Relaxed point defects in Sr3ZrSi2O9 (P21/c)

Each is one defect in a periodic cell, named by the atoms that it adds and removes. Nearby atoms may have rearranged, and its site needn't be the most stable one. Unless it was free, the lattice is the bulk crystal's, which may come from another functional.

As in place of one Si atom (AsO72Si15Sr24Zr8, charge +1), loosely relaxed in r2SCAN:
120
Lattice="3.8178 0 -10.4225 7.5675 -10.9372 -0.0623 -7.5675 -10.9372 0.0623" pbc="T T T"
O 4.414 -8.129 -10.379
O 8.967 -7.921 -10.273
O 1.428 -7.949 -10.206
Zr 4.734 -15.239 -9.793
Zr 4.734 -4.281 -9.795
Sr 0.941 -15.122 -9.622
Sr 0.949 -4.199 -9.625
O 8.667 -10.398 -9.397
O -0.849 -8.612 -9.404
O 6.692 -8.645 -9.38
O 3.089 -16.486 -9.315
O 1.072 -10.42 -9.308
O 3.102 -5.515 -9.311
O 6.276 -16.323 -9.166
O 6.296 -5.328 -9.165
Si 8.316 -8.853 -9.114
Si 0.798 -8.866 -9.039
As -2.506 -8.735 -8.955
Si 5.062 -8.728 -9.019
Sr 6.649 -11.818 -8.816
O 4.698 -10.283 -8.756
Sr -0.882 -11.908 -8.691
Sr 2.902 -11.95 -8.618
O -2.858 -10.343 -8.639
Sr 2.838 -1.046 -8.601
O 4.684 -13.819 -8.1
O 4.664 -2.851 -8.099
O 8.472 -13.331 -8.02
O 0.968 -13.338 -7.941
O 4.794 -7.865 -7.679
O 4.796 -18.772 -7.628
O 1.077 -19.264 -7.548
O 1.036 -8.321 -7.539
Sr 2.796 -17.36 -6.983
Sr 2.863 -6.463 -7.016
O 1.003 -15.753 -6.867
Sr 6.631 -6.371 -6.91
O 1.05 -4.811 -6.9
Sr -0.883 -6.298 -6.782
Si 4.985 -14.338 -6.591
Si 0.673 -14.194 -6.601
O 7.002 -10.803 -6.55
Si 0.669 -3.264 -6.616
Si -2.579 -14.318 -6.534
O -0.586 -10.79 -6.468
O 4.633 -15.883 -6.298
O 6.611 -14.154 -6.298
O -0.958 -14.07 -6.274
O -4.918 -10.979 -6.265
O 2.62 -10.985 -6.325
O 4.664 -4.929 -6.313
Sr 4.775 -9.656 -6.008
Zr 8.557 -9.758 -5.924
Zr 0.987 -9.753 -5.829
Sr -2.784 -9.669 -5.839
O -3.239 -13.403 -5.371
O 4.33 -13.395 -5.448
O 1.332 -2.668 -5.265
O 2.508 -19.209 -5.171
O 1.32 -13.607 -5.239
O 2.484 -8.275 -5.171
O -0.518 -8.462 -4.992
O 7.076 -8.484 -5.036
Zr 2.829 -12.123 -4.58
Sr 6.603 -12.221 -4.494
Zr -4.736 -12.138 -4.529
Sr -0.952 -12.226 -4.4
O 8.758 -10.909 -4.191
O 4.774 -7.774 -4.185
O -0.842 -16.936 -4.122
O 1.185 -10.889 -4.103
O -2.786 -7.753 -4.097
O -0.825 -5.987 -4.124
O 4.388 -11.075 -3.961
O -3.188 -11.08 -3.872
Si 6.395 -7.547 -3.9
Si 3.15 -18.608 -3.809
Si 3.146 -7.682 -3.813
Si -1.159 -7.534 -3.826
Sr 4.747 -15.496 -3.579
O 2.791 -17.052 -3.538
Sr -2.841 -15.501 -3.549
O 2.79 -6.125 -3.547
Sr 0.953 -15.405 -3.393
Sr 0.977 -4.461 -3.391
O 2.768 -13.546 -2.888
O 2.751 -2.583 -2.87
O -1 -14.019 -2.736
O -0.973 -3.07 -2.747
O 2.887 -8.55 -2.473
O -4.68 -8.538 -2.407
O -0.863 -18.995 -2.322
O -0.835 -8.062 -2.327
Sr 0.937 -20.895 -1.908
Sr 0.944 -9.951 -1.802
O -0.878 -11.594 -1.668
O 6.687 -11.587 -1.743
Sr 4.729 -10.055 -1.697
Sr -2.839 -10.058 -1.618
Si 6.33 -13.142 -1.469
Si -1.246 -13.148 -1.396
Si 3.079 -13.032 -1.378
O -2.523 -16.497 -1.27
Si -4.498 -12.996 -1.301
O -2.468 -5.605 -1.259
O 0.698 -16.38 -1.112
O 4.703 -13.239 -1.098
O 2.735 -11.489 -1.074
O 0.725 -5.414 -1.114
O -2.874 -13.203 -1.017
O -4.852 -11.452 -1.002
Sr 2.9 -17.633 -0.86
Sr 2.844 -6.756 -0.798
Zr -0.995 -17.542 -0.674
Zr -0.896 -6.649 -0.628
O 2.424 -13.99 -0.241
O -5.142 -13.932 -0.141
O 0.55 -19.119 -0.012
O -0.586 -13.758 -0.045
O -0.582 -2.799 -0.047

As in place of one Si atom (AsO72Si15Sr24Zr8, charge -1), loosely relaxed in r2SCAN:
120
Lattice="3.8178 0 -10.4225 7.5675 -10.9372 -0.0623 -7.5675 -10.9372 0.0623" pbc="T T T"
O 4.413 -8.129 -10.374
O 3.985 -19.203 -10.253
O 8.834 -7.874 -10.289
O 1.424 -7.9 -10.25
Zr 4.772 -15.256 -9.835
O -1.198 -9.008 -9.764
Zr 4.751 -4.261 -9.781
Sr 0.924 -15.116 -9.615
Sr 0.952 -4.186 -9.64
O 1.371 -10.443 -9.414
O 8.69 -10.389 -9.414
O 6.666 -8.724 -9.388
O 3.099 -16.419 -9.324
O 3.103 -5.519 -9.325
O 6.328 -16.279 -9.16
Si 8.296 -8.854 -9.118
O 6.286 -5.337 -9.145
Si -2.618 -8.843 -9.003
Si 5.048 -8.736 -8.999
As 1.935 -8.88 -8.861
Sr 6.684 -11.781 -8.812
Sr -0.796 -11.448 -8.815
O 4.702 -10.3 -8.713
Sr 2.862 -1.054 -8.567
Sr 2.979 -12.082 -8.511
O -3.009 -10.349 -8.49
O 4.76 -13.852 -8.119
O 4.565 -2.964 -8.055
O 0.891 -13.28 -7.965
O 8.447 -13.346 -8.013
O 4.874 -18.817 -7.741
O 4.862 -7.84 -7.661
O 1.049 -19.262 -7.552
O 0.86 -8.357 -7.517
Sr 2.891 -17.404 -7.055
Sr 2.897 -6.414 -6.979
O 1.054 -15.714 -6.925
Sr -0.883 -6.433 -6.878
Sr 6.671 -6.331 -6.877
O 1.038 -4.815 -6.861
Si 5.018 -14.351 -6.595
Si 0.649 -14.167 -6.634
Si 0.665 -3.262 -6.595
Si -2.6 -14.34 -6.487
O 6.995 -10.796 -6.523
O -0.583 -10.817 -6.415
O 4.683 -15.893 -6.298
O -0.972 -14.138 -6.257
O 2.601 -10.948 -6.324
O 6.619 -14.114 -6.239
O -4.972 -11 -6.235
O 4.65 -4.944 -6.193
Sr -2.813 -9.662 -5.974
Sr 4.772 -9.641 -6.006
Zr 8.559 -9.747 -5.893
Zr 0.946 -9.732 -5.813
O 4.291 -13.384 -5.512
O 1.306 -13.581 -5.269
O -3.228 -13.374 -5.346
O 1.346 -2.652 -5.257
O 2.519 -19.217 -5.221
O 2.494 -8.25 -5.178
O 7.059 -8.45 -5.058
O -0.51 -8.453 -4.974
Zr 2.815 -12.107 -4.597
Sr 6.621 -12.192 -4.468
Zr -4.743 -12.094 -4.485
Sr -0.985 -12.21 -4.401
O 4.774 -7.755 -4.175
O -0.821 -16.926 -4.101
O 1.192 -10.89 -4.075
O 8.749 -10.86 -4.132
O -2.792 -7.753 -4.11
O -0.826 -5.989 -4.08
O 4.389 -11.072 -3.967
Si 3.138 -18.576 -3.863
O -3.194 -11.038 -3.876
Si 6.398 -7.535 -3.894
Si 3.145 -7.668 -3.812
Si -1.178 -7.535 -3.822
O 2.789 -17.009 -3.709
Sr 4.743 -15.507 -3.596
Sr -2.818 -15.497 -3.476
O 2.788 -6.114 -3.539
Sr 0.984 -15.411 -3.379
Sr 0.978 -4.456 -3.419
O 2.788 -13.527 -2.907
O 2.788 -2.638 -2.891
O -0.947 -14.012 -2.733
O -0.97 -3.061 -2.749
O -4.729 -8.469 -2.453
O 2.877 -8.546 -2.481
O -0.869 -19.013 -2.333
O -0.847 -8.075 -2.326
Sr 0.933 -9.946 -1.796
Sr 0.979 -20.836 -1.72
O -0.915 -11.575 -1.705
O 6.7 -11.572 -1.75
Sr 4.75 -10.023 -1.691
Sr -2.892 -9.978 -1.558
Si 6.343 -13.126 -1.473
Si -1.227 -13.133 -1.402
Si 3.094 -13.012 -1.396
Si -4.468 -13.049 -1.321
O -2.486 -5.599 -1.274
O -2.515 -16.525 -1.245
O 0.748 -16.447 -1.103
O 4.715 -13.216 -1.104
O -4.803 -11.502 -1.069
O 2.742 -11.472 -1.089
O 0.737 -5.389 -1.126
O -2.849 -13.28 -1.036
Sr 2.854 -6.76 -0.785
Zr -0.891 -6.605 -0.683
Sr 2.931 -17.84 -0.627
Zr -0.955 -17.605 -0.616
O 2.436 -13.971 -0.269
O -5.144 -13.972 -0.179
O -0.533 -13.72 -0.056
O -0.572 -2.789 -0.056

As in place of one Si atom (AsO72Si15Sr24Zr8, charge -3), loosely relaxed in r2SCAN:
120
Lattice="3.8178 0 -10.4225 7.5675 -10.9372 -0.0623 -7.5675 -10.9372 0.0623" pbc="T T T"
O 4.426 -8.17 -10.365
O 8.812 -7.853 -10.284
O 3.923 -19.208 -10.211
O 1.384 -7.958 -10.067
Zr 4.752 -15.229 -9.862
O 1.651 -10.676 -9.878
O -1.248 -9.001 -9.805
Zr 4.73 -4.293 -9.803
Sr 0.905 -15.096 -9.644
Sr 0.953 -4.184 -9.589
O 8.725 -10.381 -9.423
O 6.664 -8.765 -9.379
O 3.08 -16.396 -9.326
O 3.092 -5.495 -9.269
O 6.299 -16.232 -9.16
Si 8.292 -8.855 -9.123
O 6.289 -5.335 -9.143
Si -2.638 -8.833 -8.989
Si 5.021 -8.781 -8.979
Sr 6.713 -11.752 -8.842
Sr -0.595 -11.284 -8.838
O 4.762 -10.35 -8.66
As 1.767 -9.222 -8.748
Sr 2.913 -1.051 -8.553
Sr 3.017 -12.094 -8.504
O -2.987 -10.339 -8.468
O 4.717 -13.893 -8.115
O 4.552 -3.004 -8.071
O 0.895 -13.284 -7.981
O 8.444 -13.282 -7.993
O 4.871 -18.787 -7.742
O 4.892 -7.851 -7.659
O 1.049 -19.264 -7.556
Sr 2.862 -17.399 -7.062
O 0.825 -7.767 -6.963
Sr 2.82 -6.494 -6.976
O 1.031 -15.714 -6.944
Sr 6.654 -6.332 -6.876
O 1.076 -4.739 -6.886
Sr -0.933 -6.277 -6.801
Si 4.97 -14.327 -6.569
Si 0.641 -14.163 -6.646
Si 0.654 -3.221 -6.589
Si -2.609 -14.355 -6.498
O -0.63 -10.755 -6.458
O 7.011 -10.804 -6.519
O 6.595 -14.164 -6.272
O -0.982 -14.123 -6.273
O 2.636 -10.964 -6.348
O 4.567 -15.841 -6.212
O -4.983 -10.987 -6.238
O 4.663 -4.957 -6.179
Zr 0.94 -9.538 -6.052
Sr -2.782 -9.638 -5.96
Sr 4.744 -9.642 -5.996
Zr 8.558 -9.743 -5.883
O 4.328 -13.299 -5.509
O -3.274 -13.376 -5.392
O 1.311 -13.585 -5.285
O 2.49 -19.182 -5.205
O 1.27 -2.612 -5.223
O 7.057 -8.454 -5.05
O 2.639 -8.37 -5.127
O -0.6 -8.639 -4.793
Zr 2.765 -12.013 -4.616
Sr 6.587 -12.192 -4.47
Zr -4.75 -12.096 -4.497
Sr -0.918 -12.143 -4.463
O -0.777 -16.919 -4.114
O 1.206 -10.878 -4.103
O 8.747 -10.847 -4.124
O -2.834 -7.701 -4.072
O 4.817 -7.715 -4.075
O -0.827 -6.035 -4.077
O -3.209 -11.041 -3.907
O 4.398 -11.04 -3.934
Si 6.442 -7.522 -3.877
Si 3.1 -18.549 -3.839
Si 3.176 -7.701 -3.776
Si -1.206 -7.573 -3.768
O 2.749 -16.986 -3.674
Sr -2.833 -15.535 -3.511
Sr 4.729 -15.541 -3.546
O 2.761 -6.15 -3.537
Sr 0.985 -15.372 -3.387
Sr 0.957 -4.5 -3.376
O 2.798 -13.54 -2.903
O 2.79 -2.658 -2.932
O -0.988 -14.052 -2.798
O -0.993 -3.07 -2.737
O -4.765 -8.451 -2.437
O 2.896 -8.547 -2.425
O -0.791 -18.99 -2.32
O -0.941 -8.056 -2.235
O -0.898 -11.617 -1.907
Sr 0.89 -9.941 -1.877
O 6.708 -11.579 -1.752
Sr 0.986 -20.835 -1.685
Sr 4.751 -10.028 -1.692
Sr -2.849 -9.98 -1.65
Si -1.234 -13.135 -1.483
Si 6.335 -13.125 -1.464
Si -4.47 -13.069 -1.357
Si 3.089 -13.001 -1.404
O -2.523 -16.538 -1.257
O -2.522 -5.643 -1.196
O 0.744 -16.448 -1.106
O -2.85 -13.296 -1.085
O 4.711 -13.196 -1.085
O -4.818 -11.527 -1.113
O 2.734 -11.459 -1.106
O 0.676 -5.461 -1.093
Sr 2.811 -6.779 -0.755
Sr 2.951 -17.854 -0.568
Zr -0.96 -17.598 -0.608
Zr -0.976 -6.713 -0.514
O -5.154 -14.038 -0.258
O 2.436 -13.944 -0.258
O -0.513 -13.694 -0.134
O -0.577 -2.79 -0.051

As in place of one Si atom (AsO72Si15Sr24Zr8, charge -2, atomic moments summing to 0.6 μB), loosely relaxed in r2SCAN:
120
Lattice="3.8178 0 -10.4225 7.5675 -10.9372 -0.0623 -7.5675 -10.9372 0.0623" pbc="T T T"
O 4.433 -8.141 -10.381
O 8.819 -7.858 -10.288
O 3.932 -19.219 -10.237
O 1.461 -7.931 -10.21
Zr 4.756 -15.235 -9.818
O -1.244 -9.032 -9.803
Zr 4.745 -4.285 -9.803
Sr 0.921 -15.113 -9.621
Sr 0.957 -4.191 -9.62
O 1.305 -10.464 -9.523
O 8.699 -10.388 -9.42
O 6.67 -8.742 -9.379
O 3.089 -16.415 -9.317
O 3.105 -5.504 -9.314
O 6.296 -5.343 -9.153
O 6.313 -16.246 -9.149
Si 8.299 -8.855 -9.122
Si -2.64 -8.848 -9.007
Si 5.046 -8.749 -9.003
Sr 6.675 -11.778 -8.816
Sr -0.812 -11.479 -8.845
O 4.709 -10.311 -8.713
As 1.863 -8.976 -8.675
Sr 2.87 -1.052 -8.56
Sr 2.936 -12.031 -8.532
O -3.015 -10.347 -8.468
O 4.698 -13.841 -8.079
O 4.603 -2.952 -8.072
O 0.88 -13.295 -7.962
O 8.449 -13.326 -8.003
O 4.868 -18.806 -7.758
O 4.87 -7.851 -7.666
O 1.057 -19.269 -7.555
O 0.76 -8.075 -7.531
Sr 2.877 -17.411 -7.047
Sr 2.858 -6.438 -7.013
O 1.044 -15.728 -6.931
Sr 6.661 -6.335 -6.882
O 1.053 -4.792 -6.864
Sr -0.907 -6.384 -6.842
Si 4.992 -14.35 -6.562
Si 0.654 -14.179 -6.625
Si 0.661 -3.25 -6.589
Si -2.593 -14.341 -6.5
O -0.574 -10.814 -6.472
O 7.01 -10.801 -6.52
O 4.646 -15.894 -6.289
O 6.611 -14.132 -6.262
O 2.721 -11.072 -6.288
O -0.968 -14.147 -6.238
O -4.967 -10.998 -6.229
O 4.644 -4.946 -6.221
Zr 0.997 -9.721 -5.962
Sr 4.766 -9.665 -6.007
Sr -2.776 -9.642 -5.974
Zr 8.57 -9.745 -5.887
O -3.239 -13.373 -5.37
O 4.333 -13.425 -5.408
O 1.319 -13.606 -5.26
O 2.524 -19.219 -5.21
O 2.532 -8.285 -5.209
O 1.319 -2.634 -5.243
O 7.075 -8.448 -5.055
O -0.524 -8.458 -5.009
Zr 2.819 -12.095 -4.563
Sr 6.616 -12.203 -4.461
Zr -4.729 -12.091 -4.483
Sr -0.935 -12.178 -4.425
O 4.788 -7.751 -4.181
O -0.819 -16.919 -4.111
O 1.208 -10.897 -4.106
O 8.759 -10.854 -4.129
O -2.789 -7.734 -4.106
O -0.821 -5.983 -4.103
Si 3.144 -18.565 -3.856
O 4.421 -11.068 -3.925
O -3.18 -11.036 -3.889
Si 6.407 -7.53 -3.899
Si 3.154 -7.679 -3.839
Si -1.16 -7.538 -3.85
O 2.781 -17.001 -3.72
Sr 4.738 -15.514 -3.581
O 2.782 -6.126 -3.58
Sr -2.826 -15.5 -3.503
Sr 0.988 -15.406 -3.376
Sr 0.973 -4.471 -3.404
O 2.789 -13.575 -2.859
O 2.809 -2.659 -2.907
O -0.961 -14.007 -2.753
O -0.971 -3.061 -2.728
O 2.89 -8.542 -2.497
O -4.724 -8.448 -2.441
O -0.857 -18.996 -2.335
O -0.836 -8.059 -2.342
Sr 0.925 -9.938 -1.858
Sr 0.988 -20.82 -1.712
O -0.909 -11.573 -1.736
O 6.716 -11.571 -1.733
Sr 4.761 -10.026 -1.689
Si 6.346 -13.121 -1.455
Sr -2.871 -9.953 -1.536
Si -1.226 -13.125 -1.42
Si 3.095 -13.011 -1.37
O -2.515 -16.526 -1.258
Si -4.462 -13.056 -1.339
O -2.501 -5.605 -1.252
O 0.756 -16.44 -1.085
O 4.72 -13.198 -1.073
O -4.814 -11.511 -1.111
O 2.741 -11.462 -1.109
O 0.728 -5.414 -1.12
O -2.845 -13.273 -1.038
Sr 2.837 -6.769 -0.789
Sr 2.972 -17.856 -0.57
Zr -0.955 -17.597 -0.61
Zr -0.939 -6.666 -0.631
O -5.141 -13.979 -0.198
O 2.441 -13.93 -0.206
O -0.527 -13.711 -0.076
O -0.568 -2.789 -0.041

As in place of one Si atom (AsO72Si15Sr24Zr8, atomic moments summing to 0.8 μB), loosely relaxed in r2SCAN:
120
Lattice="3.8178 0 -10.4225 7.5675 -10.9372 -0.0623 -7.5675 -10.9372 0.0623" pbc="T T T"
O 4.404 -8.123 -10.358
O 4.451 -19.081 -10.349
O 8.978 -7.934 -10.253
O 1.401 -7.956 -10.212
Zr 4.749 -15.22 -9.813
Zr 4.757 -4.278 -9.789
O 1.065 -10.649 -9.655
Sr 0.974 -15.12 -9.645
Sr 0.956 -4.191 -9.617
O 8.648 -10.406 -9.394
O -0.83 -8.786 -9.36
O 6.687 -8.639 -9.37
O 3.113 -16.448 -9.307
O 3.12 -5.507 -9.3
O 6.302 -16.262 -9.165
O 6.314 -5.329 -9.16
Si 8.312 -8.86 -9.101
Si 5.058 -8.721 -9.002
As 0.924 -9.015 -8.917
Si -2.459 -8.768 -8.938
Sr -0.94 -11.876 -8.756
Sr 6.655 -11.813 -8.798
O -2.876 -10.308 -8.655
O 4.696 -10.278 -8.743
Sr 2.9 -11.965 -8.584
Sr 2.869 -0.999 -8.604
O 4.676 -13.81 -8.103
O 4.685 -2.869 -8.096
O 0.948 -13.342 -7.962
O 8.479 -13.315 -8.018
O 4.865 -18.811 -7.674
O 4.793 -7.852 -7.665
O 1.064 -19.269 -7.536
O 0.863 -8.021 -7.356
Sr 2.869 -17.411 -7.033
Sr 2.864 -6.422 -6.98
O 1.037 -15.756 -6.865
Sr 6.66 -6.366 -6.895
O 1.048 -4.788 -6.879
Sr -0.938 -6.297 -6.81
Si 4.976 -14.316 -6.587
Si 0.686 -14.196 -6.615
Si 0.663 -3.242 -6.614
Si -2.562 -14.321 -6.523
O -0.524 -10.778 -6.522
O 6.999 -10.797 -6.525
O 4.606 -15.848 -6.269
O -0.941 -14.084 -6.255
O 6.603 -14.128 -6.305
O -4.942 -10.983 -6.257
O 2.622 -10.948 -6.319
O 4.683 -4.929 -6.283
Sr 4.777 -9.643 -5.994
Sr -2.778 -9.661 -5.938
Zr 8.561 -9.748 -5.898
Zr 0.989 -9.716 -5.803
O 4.331 -13.348 -5.46
O -3.235 -13.39 -5.385
O 1.344 -13.591 -5.262
O 1.311 -2.641 -5.257
O 2.503 -19.199 -5.176
O 2.518 -8.267 -5.153
O 7.064 -8.475 -5.04
O -0.527 -8.54 -4.902
Zr 2.831 -12.1 -4.584
Sr 6.61 -12.217 -4.473
Zr -4.741 -12.123 -4.521
Sr -0.941 -12.204 -4.431
O 8.759 -10.887 -4.162
O -0.817 -16.939 -4.111
O 1.192 -10.873 -4.092
O -2.797 -7.786 -4.065
O 4.791 -7.773 -4.136
O -0.838 -6.018 -4.12
O -3.173 -11.081 -3.92
O 4.391 -11.057 -3.949
Si 6.415 -7.546 -3.879
Si 3.137 -18.609 -3.805
Si 3.162 -7.673 -3.791
Si -1.177 -7.558 -3.796
Sr 4.746 -15.514 -3.563
O 2.8 -17.051 -3.539
Sr -2.805 -15.504 -3.501
O 2.808 -6.115 -3.534
Sr 0.985 -15.411 -3.407
Sr 0.97 -4.48 -3.418
O 2.778 -13.527 -2.89
O 2.767 -2.657 -2.913
O -0.944 -14.014 -2.765
O -0.968 -3.08 -2.741
O 2.882 -8.537 -2.453
O -4.723 -8.539 -2.412
O -0.826 -19.012 -2.314
O -0.841 -8.054 -2.288
Sr 0.943 -20.885 -1.797
Sr 0.934 -9.938 -1.793
O -0.883 -11.59 -1.735
O 6.681 -11.589 -1.745
Sr -2.858 -10.044 -1.7
Sr 4.736 -10.038 -1.694
Si 6.337 -13.146 -1.466
Si -1.228 -13.141 -1.431
Si -4.482 -13.044 -1.354
Si 3.091 -13.01 -1.38
O -2.454 -16.556 -1.25
O -2.473 -5.615 -1.234
O 0.739 -16.373 -1.114
O -2.858 -13.272 -1.096
O 4.711 -13.244 -1.097
O -4.849 -11.503 -1.11
O 2.751 -11.465 -1.086
O 0.728 -5.416 -1.112
Sr 2.88 -17.73 -0.755
Sr 2.88 -6.745 -0.784
Zr -0.894 -17.599 -0.616
Zr -0.891 -6.64 -0.62
O -5.127 -13.954 -0.173
O 2.423 -13.94 -0.233
O -0.573 -13.722 -0.064
O -0.564 -2.794 -0.046

As in place of one Si atom (AsO72Si15Sr24Zr8, charge +1), relaxed in HSE06:
120
Lattice="3.8178 0 -10.4225 7.5675 -10.9372 -0.0623 -7.5675 -10.9372 0.0623" pbc="T T T"
O 4.361 -19.108 -10.357
O 4.369 -8.134 -10.348
O 1.389 -7.967 -10.284
O 8.954 -7.908 -10.241
Zr 4.746 -15.228 -9.817
Zr 4.758 -4.26 -9.797
Sr 0.967 -15.123 -9.64
Sr 0.961 -4.2 -9.633
O 8.645 -10.392 -9.397
O -0.918 -8.664 -9.406
O 6.671 -8.646 -9.392
O 3.107 -16.444 -9.322
O 1.1 -10.494 -9.308
O 3.131 -5.517 -9.328
O 6.293 -16.285 -9.189
O 6.302 -5.311 -9.179
Si 8.295 -8.854 -9.105
As 0.746 -8.889 -9.049
Si 5.05 -8.733 -9.005
Si -2.56 -8.752 -8.942
Sr 6.672 -11.808 -8.798
Sr -0.96 -11.925 -8.674
O 4.693 -10.288 -8.741
O -2.855 -10.304 -8.639
Sr 2.851 -0.99 -8.609
Sr 2.946 -12.008 -8.537
O 4.706 -13.83 -8.103
O 4.682 -2.871 -8.094
O 0.962 -13.346 -7.956
O 8.478 -13.341 -8.026
O 4.828 -18.801 -7.677
O 4.798 -7.871 -7.665
O 1.036 -19.275 -7.534
O 1.064 -8.281 -7.519
Sr 2.845 -17.394 -7.039
Sr 2.91 -6.4 -6.989
O 1.018 -15.76 -6.877
Sr 6.657 -6.371 -6.911
O 1.04 -4.822 -6.907
Sr -0.954 -6.291 -6.81
Si 4.996 -14.336 -6.589
Si 0.687 -14.202 -6.613
Si 0.673 -3.272 -6.625
Si -2.559 -14.322 -6.524
O -0.526 -10.769 -6.473
O 7.008 -10.792 -6.522
O 4.623 -15.867 -6.286
O 6.619 -14.158 -6.293
O -0.941 -14.059 -6.272
O -4.945 -10.975 -6.262
O 2.626 -10.969 -6.289
O 4.701 -4.93 -6.299
Sr 4.787 -9.656 -5.986
Sr -2.787 -9.655 -5.937
Zr 8.558 -9.747 -5.892
Zr 1.007 -9.775 -5.729
O 4.336 -13.368 -5.474
O -3.235 -13.402 -5.381
O 1.349 -13.611 -5.261
O 1.343 -2.675 -5.279
O 2.51 -19.187 -5.185
O 2.485 -8.248 -5.172
O -0.495 -8.465 -4.973
O 7.07 -8.483 -5.025
Zr 2.855 -12.142 -4.578
Sr 6.625 -12.219 -4.481
Zr -4.745 -12.129 -4.549
Sr -0.956 -12.236 -4.42
O 8.768 -10.897 -4.171
O 4.776 -7.785 -4.165
O -0.836 -16.942 -4.116
O 1.193 -10.911 -4.069
O -2.779 -7.813 -4.063
O -0.848 -5.993 -4.112
O 4.393 -11.091 -3.954
O -3.174 -11.089 -3.937
Si 6.397 -7.548 -3.887
Si 3.152 -18.608 -3.818
Si 3.15 -7.664 -3.81
Si -1.159 -7.542 -3.822
Sr 4.761 -15.504 -3.554
O 2.816 -6.104 -3.551
O 2.822 -17.052 -3.529
Sr -2.799 -15.51 -3.493
Sr 0.972 -15.421 -3.41
Sr 0.983 -4.461 -3.419
O 2.788 -13.539 -2.893
O 2.743 -2.558 -2.879
O -0.945 -14.003 -2.738
O -0.957 -3.066 -2.739
O 2.869 -8.529 -2.475
O -4.716 -8.535 -2.424
O -0.858 -18.997 -2.316
O -0.81 -8.052 -2.321
Sr 0.943 -20.897 -1.818
Sr -2.843 -10.043 -1.779
Sr 0.95 -9.959 -1.764
O -0.905 -11.579 -1.686
O 6.675 -11.585 -1.734
Sr 4.729 -10.045 -1.705
Si 6.338 -13.141 -1.462
Si -1.23 -13.138 -1.402
Si 3.096 -13.028 -1.381
Si -4.476 -12.995 -1.312
O -2.473 -16.551 -1.248
O -2.452 -5.634 -1.236
O 0.712 -16.374 -1.116
O -2.859 -13.273 -1.065
O 4.713 -13.264 -1.103
O 2.76 -11.486 -1.087
O 0.747 -5.403 -1.124
O -4.776 -11.445 -1.006
Sr 2.839 -17.649 -0.857
Sr 2.891 -6.748 -0.79
Zr -0.836 -6.608 -0.659
Zr -0.927 -17.595 -0.621
O 2.421 -13.973 -0.255
O -5.146 -13.916 -0.156
O -0.569 -13.72 -0.042
O -0.567 -2.792 -0.044
